Relaxed surfaces of CaB2O4 (Pbcn)

Miller indices refer to the conventional cell with roughly a = 11.6 Å, b = 4.3 Å, c = 6.2 Å. A slab's termination, or an adsorbate's site, needn't be the most stable one. Unless it was free, the lattice is the bulk crystal's, which may come from another functional.

A (001) slab (16 B, 8 Ca and 32 O atoms), relaxed in r2SCAN:
56
Lattice="4.2841 0 0 0 11.6019 0 0 0 26.2748" pbc="T T F"
B 2.694 8.007 7.732
O 1.302 8.222 7.749
O 3.444 9.181 7.749
B 0.552 9.396 7.732
O 3.097 6.75 7.767
O 0.955 10.653 7.767
Ca 0.858 5.903 8.515
Ca 3 11.499 8.515
O 3.713 2.393 8.677
O 1.571 3.408 8.677
B 0.798 2.288 9.007
B 2.94 3.513 9.007
O 1.255 1.174 9.549
O 3.397 4.627 9.549
O 0.945 6.809 10.59
O 3.087 10.594 10.59
B 1.378 8.037 10.841
B 3.52 9.366 10.841
O 2.759 8.214 10.994
O 0.617 9.189 10.994
Ca 1.155 0.056 11.592
Ca 3.297 5.745 11.592
O 0.662 2.414 12.324
O 2.804 3.387 12.324
B 3.561 2.229 12.426
B 1.419 3.572 12.426
O 3.133 0.984 12.577
O 0.991 4.816 12.577
O 3.293 6.785 13.698
O 1.151 10.617 13.698
B 2.865 8.03 13.849
B 0.723 9.373 13.849
O 1.48 8.215 13.951
O 3.622 9.188 13.951
Ca 0.987 5.857 14.683
Ca 3.129 11.546 14.683
O 3.667 2.413 15.281
O 1.525 3.388 15.281
B 0.765 2.236 15.434
B 2.907 3.565 15.434
O 1.197 1.008 15.685
O 3.339 4.793 15.685
O 0.887 6.975 16.726
O 3.029 10.428 16.726
B 1.344 8.089 17.268
B 3.486 9.314 17.268
O 2.713 8.194 17.597
O 0.571 9.209 17.597
Ca 1.284 0.102 17.76
Ca 3.426 5.698 17.76
O 3.329 0.949 18.508
B 3.732 2.206 18.543
O 0.84 2.421 18.526
O 2.982 3.38 18.526
B 1.59 3.595 18.543
O 1.187 4.852 18.508
